Relaxed surfaces of GaMn4Se8 (F-43m)

Miller indices refer to the conventional cell with roughly a = 10.7 Å. A slab's termination, or an adsorbate's site, needn't be the most stable one. Unless it was free, the lattice is the bulk crystal's, which may come from another functional.

A (100) slab (2 Ga, 8 Mn and 16 Se atoms, net moment 30 μB), relaxed in r2SCAN:
26
Lattice="7.4094 0 0 0 7.4094 0 0 0 22.3273" pbc="T T F"
Se 1.992 0 7.013
Se 5.417 0 7.013
Se 2.077 3.705 7.337
Se 5.333 3.705 7.337
Mn 3.705 1.814 7.566
Mn 3.705 5.596 7.566
Ga 0 0 8.425
Mn 1.986 3.705 9.83
Mn 5.424 3.705 9.83
Se 0 2.008 9.887
Se 0 5.402 9.887
Se 3.705 1.914 10.082
Se 3.705 5.495 10.082
Se 1.79 0 12.246
Se 5.619 0 12.246
Se 1.697 3.705 12.44
Se 5.713 3.705 12.44
Mn 0 1.719 12.497
Mn 0 5.691 12.497
Ga 3.705 3.705 13.903
Mn 1.891 0 14.761
Mn 5.519 0 14.761
Se 0 1.628 14.991
Se 0 5.781 14.991
Se 3.705 1.713 15.314
Se 3.705 5.697 15.314

A (311) slab (4 Ga, 16 Mn and 32 Se atoms, net moment 60 μB), relaxed in r2SCAN with the first 18 atoms held:
52
Lattice="7.4094 0 0 -3.7047 12.2872 0 0 0 27.6024" pbc="T T F"
Mn 0 11.019 11.772
Se 1.986 0.599 12.45
Se 5.424 0.599 12.45
Se 0 6.755 12.526
Se 3.705 6.782 12.677
Mn -1.727 8.415 13.245
Mn 1.727 8.415 13.245
Mn 3.705 2.31 13.459
Ga 0 0 13.72
Se 1.896 3.896 14.143
Se 5.513 3.896 14.143
Se 3.705 9.892 14.144
Se 0 10.027 14.068
Mn 3.705 5.434 14.932
Se -1.986 7.301 15.61
Se 1.986 7.301 15.61
Se 3.705 1.17 15.685
Se 0 1.197 15.837
Mn 0 1.522 7.498
Se 1.856 2.992 7.898
Se 5.554 2.992 7.898
Mn 0 4.443 8.877
Se -1.723 6.316 9.136
Se 1.723 6.316 9.136
Se 0 0.033 9.391
Se 3.705 0.132 9.572
Mn 1.797 1.719 10.119
Mn 5.613 1.719 10.119
Mn 0 7.773 10.302
Ga 3.705 5.695 10.461
Se -1.729 9.443 10.93
Se 1.729 9.443 10.93
Se 3.705 3.277 11.029
Se 0 3.201 11.066
Mn 1.928 2.825 16.447
Mn 5.481 2.825 16.447
Mn 3.705 8.994 16.581
Ga 0 6.661 16.917
Se -1.925 10.667 17.113
Se 1.925 10.667 17.113
Se 3.705 4.401 17.199
Se 0 4.291 17.362
Mn 3.705 12.145 18.087
Se 1.727 1.619 18.8
Se 5.682 1.619 18.8
Se 3.705 7.907 18.828
Ga 3.705 0.387 19.076
Se 0 7.744 19.087
Mn -1.845 9.476 19.348
Mn 1.845 9.476 19.348
Se 3.705 10.867 20.27
Se 0 10.802 20.52

A (210) slab (5 Ga, 20 Mn and 40 Se atoms, net moment 75 μB), relaxed in r2SCAN:
65
Lattice="10.4785 0 0 -5.2393 11.7154 0 0 0 27.4197" pbc="T T F"
Se 1.461 8.969 7.266
Se 6.26 9.032 7.526
Mn 3.783 9.115 7.864
Se -1.463 11.378 8.315
Se 4.071 11.384 8.698
Mn -3.929 11.164 8.817
Ga -0.048 9.486 9.024
Se 1.443 1.901 9.344
Se -1.446 7.562 9.593
Se 6.41 1.765 9.725
Se 4.095 7.687 9.819
Mn 6.563 8.012 9.777
Mn 3.922 1.629 9.864
Se -1.411 4.24 10.61
Se 4.1 3.956 10.734
Mn 4.039 10.009 10.831
Mn 6.582 3.872 11.01
Se 1.381 10.007 11.001
Se -3.941 10.109 11.124
Ga 0.014 2.408 11.257
Se 6.669 6.362 11.77
Mn -1.209 6.482 11.941
Se 9.045 0.526 12.035
Mn 6.437 0.658 11.978
Se 1.292 6.497 11.989
Se 3.958 0.526 12.136
Mn 4.018 2.86 12.991
Se 1.43 3.025 13.167
Se -1.273 8.657 13.202
Mn 1.206 8.666 13.208
Se 3.835 8.911 13.169
Se 6.496 2.795 13.257
Ga 5.295 7.029 13.71
Se -1.273 5.402 14.218
Mn 1.206 5.392 14.211
Se -3.983 11.263 14.163
Se 3.835 5.147 14.251
Se 1.43 11.033 14.253
Mn 4.018 11.199 14.429
Se 9.198 1.817 15.283
Mn 1.198 1.685 15.442
Se 3.806 1.817 15.385
Se 1.292 7.562 15.431
Mn -1.209 7.577 15.478
Se 6.669 7.697 15.65
Ga 0.014 11.651 16.163
Se 6.537 3.949 16.295
Se 1.381 4.051 16.419
Mn -3.897 10.186 16.409
Mn 4.039 4.049 16.589
Se 4.1 10.103 16.686
Se -1.411 9.818 16.809
Mn 9.162 0.714 17.556
Mn 6.563 6.046 17.642
Se 4.095 6.372 17.601
Se 1.171 0.578 17.694
Se -1.446 6.497 17.827
Se 6.682 0.442 18.076
Ga -0.048 4.573 18.396
Mn 6.55 2.894 18.602
Se 4.071 2.674 18.721
Se 9.015 2.68 19.105
Mn 3.783 4.943 19.555
Se 6.26 5.026 19.893
Se 1.461 5.09 20.154

A (211) slab (5 Ga, 20 Mn and 40 Se atoms, net moment 75 μB), relaxed in r2SCAN with the first 33 atoms held:
65
Lattice="7.4094 0 0 0 18.1494 0 0 0 26.9689" pbc="T T F"
Se 0 3.763 11.222
Se 3.705 3.618 11.273
Ga 3.705 6.05 11.273
Se 3.705 12.91 11.273
Mn 3.705 17.24 11.273
Mn 0 8.37 11.418
Se 0 12.91 11.427
Se 1.986 0.811 12.266
Se 5.424 0.811 12.266
Mn 1.978 14.419 12.27
Mn 5.432 14.419 12.27
Se 1.808 9.813 12.368
Se 5.601 9.813 12.368
Ga 0 0 13.412
Se 0 6.86 13.412
Mn 0 11.19 13.412
Se 0 15.718 13.412
Se 3.705 15.863 13.361
Mn 3.705 2.32 13.557
Se 3.705 6.86 13.566
Mn 1.727 8.37 14.409
Mn 5.682 8.37 14.409
Se 1.719 12.91 14.405
Se 5.69 12.91 14.405
Se 1.896 3.763 14.507
Se 5.513 3.763 14.507
Se 0 9.813 15.5
Se 3.705 0.81 15.551
Mn 3.705 5.14 15.551
Se 3.705 9.668 15.551
Ga 3.705 12.1 15.551
Se 0 0.811 15.705
Mn 0 14.419 15.696
Mn 0 2.676 7.494
Se 1.857 4.048 8.142
Se 5.553 4.048 8.142
Se 0 0.845 9.074
Se 3.705 0.859 9.334
Mn 0 5.335 9.327
Mn 3.705 14.604 9.555
Mn 1.78 2.349 10.105
Mn 5.63 2.349 10.105
Se 1.737 7.037 10.057
Se 5.672 7.037 10.057
Se 1.805 15.931 10.21
Se 5.604 15.931 10.21
Ga 0 5.605 16.491
Se 1.994 6.835 16.51
Se 5.415 6.835 16.51
Se 1.782 15.973 16.487
Se 5.627 15.973 16.487
Mn 1.938 2.277 16.597
Mn 5.472 2.277 16.597
Se 3.705 3.729 17.595
Se 0 3.584 17.702
Se 0 12.953 17.709
Mn 0 17.257 17.698
Se 3.705 12.758 17.898
Mn 1.867 14.409 18.482
Mn 5.543 14.409 18.482
Se 1.727 0.715 18.717
Se 5.683 0.715 18.717
Ga 3.705 17.607 18.796
Se 0 15.62 19.624
Se 3.705 15.511 19.878

A (111) slab (2 Ga, 8 Mn and 16 Se atoms, net moment 30 μB), relaxed in r2SCAN with the first 10 atoms held:
26
Lattice="7.4094 0 0 -3.7047 6.4168 0 0 0 25.47" pbc="T T F"
Se 1.986 1.146 11.47
Se 5.424 1.146 11.47
Se 3.705 4.124 11.47
Se 0 4.278 11.47
Ga 0 0 12.28
Mn 3.705 2.139 13.19
Se 3.705 0.051 14.567
Se 1.896 3.183 14.567
Se 5.513 3.183 14.567
Se 0 0 14.712
Mn 0 4.278 7.502
Se 0 2.097 8.513
Se -1.889 5.368 8.513
Se 1.889 5.368 8.513
Se 3.705 2.139 8.704
Mn -1.77 3.256 9.95
Mn 1.77 3.256 9.95
Mn 0 6.322 9.95
Mn 1.937 1.119 16.039
Mn 5.472 1.119 16.039
Mn 3.705 4.18 16.039
Ga 0 4.278 17.1
Se 0 1.979 17.521
Se 3.705 2.139 17.478
Se -1.991 5.427 17.521
Se 1.991 5.427 17.521
